Relaxed crystal structures

NiSi (Pnma), relaxed in LDA:
{"group": "Pnma", "cell": {"a": 5.057, "b": 3.332, "c": 5.466}, "sites": [["Ni", "4c", 0.0092, 0.25, 0.1874], ["Si", "4c", 0.1799, 0.25, 0.5872]]}
